Relaxed structures from a DFT study of the reaction Cu(hfac)2* → Cu(hfac)* + hfac* on Al-terminated θ-CuAl2(001) precovered with 0.5 hfac per nm²

They can include metastable forms and reference structures, such as a clean host or a free molecule. Learned potentials proposed many of the starting structures, and made any amorphous part.

A slab (Al80C5Cu30F6HO2), relaxed in rev-vdW-DF2 with the first 60 atoms held:
124
Lattice="13.5152 0 0 0 13.5152 0 0 0 25" pbc="T T F"
Al 2.275 0.068 6
Al 5.474 0.428 6
Al 13.447 2.275 6
Al 3.131 2.635 6
Al 7.681 2.771 6
Al 10.88 3.131 6
Al 5.338 4.978 6
Al 8.537 5.338 6
Al 13.087 5.474 6
Al 2.771 5.834 6
Al 10.744 7.681 6
Al 0.428 8.041 6
Al 4.978 8.177 6
Al 8.177 8.537 6
Al 2.635 10.384 6
Al 5.834 10.744 6
Al 10.384 10.88 6
Al 0.068 11.24 6
Al 8.041 13.087 6
Al 11.24 13.447 6
Cu 0 0 7.218
Cu 9.461 1.352 7.218
Cu 5.406 2.703 7.218
Cu 1.352 4.055 7.218
Cu 10.812 5.406 7.218
Cu 6.758 6.758 7.218
Cu 2.703 8.109 7.218
Cu 12.164 9.461 7.218
Cu 8.109 10.812 7.218
Cu 4.055 12.164 7.218
Al 3.987 0.924 8.435
Al 7.186 1.284 8.435
Al 11.736 1.419 8.435
Al 1.419 1.779 8.435
Al 9.393 3.627 8.435
Al 12.591 3.987 8.435
Al 3.627 4.122 8.435
Al 6.826 4.482 8.435
Al 1.284 6.33 8.435
Al 4.482 6.69 8.435
Al 9.033 6.826 8.435
Al 12.232 7.186 8.435
Al 6.69 9.033 8.435
Al 9.889 9.393 8.435
Al 0.924 9.529 8.435
Al 4.122 9.889 8.435
Al 12.096 11.736 8.435
Al 1.779 12.096 8.435
Al 6.33 12.232 8.435
Al 9.529 12.591 8.435
Cu 0 0 9.653
Cu 9.461 1.352 9.653
Cu 5.406 2.703 9.653
Cu 1.352 4.055 9.653
Cu 10.812 5.406 9.653
Cu 6.758 6.758 9.653
Cu 2.703 8.109 9.653
Cu 12.164 9.461 9.653
Cu 8.109 10.812 9.653
Cu 4.055 12.164 9.653
Al 2.281 0.081 10.823
Al 5.478 0.417 10.814
Al 13.441 2.295 10.81
Al 3.116 2.635 10.825
Al 7.687 2.822 10.792
Al 10.904 3.123 10.806
Al 5.304 5.006 10.774
Al 8.544 5.388 10.848
Al 13.072 5.496 10.788
Al 10.721 7.684 10.826
Al 0.4 8.023 10.789
Al 5.006 8.193 10.809
Al 2.644 10.371 10.842
Al 5.837 10.721 10.813
Al 10.387 10.885 10.767
Al 0.109 11.217 10.779
Al 8.007 13.092 10.798
Al 11.239 13.43 10.813
Al 2.759 5.847 10.867
Al 8.232 8.534 10.864
Cu 0.008 0.02 12.127
Cu 9.466 1.352 12.126
Cu 5.385 2.683 12.11
Cu 1.353 4.109 12.147
Cu 10.774 5.367 12.098
Cu 6.86 6.787 12.143
Cu 12.131 9.443 12.101
Cu 8.122 10.808 12.122
Cu 4.046 12.143 12.134
Cu 2.689 8.085 12.161
Al 3.921 0.923 13.082
Al 7.155 1.212 13.065
Al 11.779 1.538 13.073
Al 1.457 1.809 13.091
Al 9.275 3.595 13.051
Al 12.6 4.037 13.121
Al 3.673 4.221 13.071
Al 6.758 4.457 13.074
Al 0.931 6.447 13.054
Al 4.549 6.69 13.092
Al 0.896 9.531 13.09
Al 4.265 9.829 13.074
Al 12.134 11.764 13.055
Al 1.743 12.008 13.069
Al 6.32 12.234 13.104
Al 9.579 12.635 13.062
Al 6.772 9.025 13.2
Al 11.865 7.262 13.29
Al 10.067 9.977 13.346
Al 8.948 6.29 13.606
O 10.268 7.442 14.352
C 9.839 8.71 14.955
O 8.026 6.297 15.205
C 8.436 8.644 15.481
C 7.743 7.483 15.7
F 12.083 8.952 15.753
F 5.443 6.875 15.992
H 8.086 9.551 15.978
C 10.769 8.981 16.134
C 6.507 7.482 16.595
F 10.529 10.209 16.661
F 6.111 8.726 16.946
F 10.65 8.077 17.137
F 6.757 6.79 17.729
